Relaxed structures from a DFT study of a free-standing (110) film of 6 cation layers cut from tetragonal (P42/nmc) ZrO2; indexed on a 3.6 × 3.6 × 5.2 Å cell, with 2 HF taken up on each face per 26 Å² cell

They can include metastable forms, forms that only their symmetry keeps from distorting, and reference structures, such as a clean host or a free molecule. Many lattices were held, and may come from another functional. Learned potentials proposed many of the starting structures, and made any amorphous part.

A film (4 F, 4 H, 24 O and 12 Zr atoms), relaxed in r2SCAN+rVV10:
44
Lattice="5.0837 0 0 0 5.2038 0 0 0 29.9" pbc="T T F"
H 2.901 2.255 7.02
H 4.727 4.857 7.021
F 0.979 0.864 7.492
O 3.502 1.643 7.468
F 1.565 3.467 7.494
O 4.127 4.245 7.469
Zr 5.043 2.583 8.593
Zr 2.585 5.185 8.593
O 3.884 1.027 9.849
O 1.329 1.552 9.847
O 1.217 4.154 9.849
O 3.746 3.628 9.851
Zr 2.521 2.596 11.142
Zr 0.022 5.197 11.142
O 1.264 1.048 12.412
O 3.803 1.569 12.41
O 1.28 3.65 12.414
O 3.825 4.171 12.411
Zr 2.547 0.006 13.679
Zr 5.078 2.608 13.679
O 3.814 1.049 14.95
O 1.272 1.576 14.949
O 3.814 3.651 14.951
O 1.272 4.178 14.951
Zr 5.078 0.005 16.222
Zr 2.548 2.607 16.222
O 1.28 1.047 17.487
O 3.825 1.567 17.489
O 1.264 3.648 17.488
O 3.803 4.169 17.491
Zr 0.022 2.593 18.758
Zr 2.52 5.196 18.758
O 3.745 1.023 20.05
O 1.216 1.547 20.051
O 3.883 3.624 20.051
O 1.328 4.149 20.052
Zr 2.584 2.579 21.307
Zr 5.042 5.18 21.307
F 1.564 0.86 22.407
O 4.125 1.638 22.432
F 0.978 3.462 22.407
O 3.501 4.24 22.432
H 4.726 2.25 22.879
H 2.9 4.852 22.88
